Relaxed structures from a DFT study of the 180° domain wall on (11-20) in wurtzite BN

They can include metastable forms and reference structures, such as a clean host or a free molecule. Learned potentials proposed many of the starting structures, and made any amorphous part.

The unit cell (BN), relaxed in r2SCAN+rVV10:
{"group": "P6_3mc", "cell": {"a": 2.44, "c": 4.223}, "sites": [["B", "2b", "1/3", "2/3", 0.0635], ["N", "2b", "1/3", "2/3", 0.4365]]}

The unit cell (BN), relaxed in LDA:
{"group": "P6_3mc", "cell": {"a": 2.423, "c": 4.196}, "sites": [["B", "2b", "1/3", "2/3", 0.064], ["N", "2b", "1/3", "2/3", 0.436]]}

The unit cell (BN), relaxed in HSE06:
{"group": "P6_3mc", "cell": {"a": 2.434, "c": 4.21}, "sites": [["B", "2b", "1/3", "2/3", 0.0637], ["N", "2b", "1/3", "2/3", 0.4363]]}

The unit cell (BN), relaxed in r2SCAN:
{"group": "P6_3mc", "cell": {"a": 2.442, "c": 4.226}, "sites": [["B", "2b", "1/3", "2/3", 0.0634], ["N", "2b", "1/3", "2/3", 0.4366]]}

The unit cell (BN), relaxed in PBEsol:
{"group": "P6_3mc", "cell": {"a": 2.439, "c": 4.224}, "sites": [["B", "2b", "1/3", "2/3", 0.0639], ["N", "2b", "1/3", "2/3", 0.4361]]}
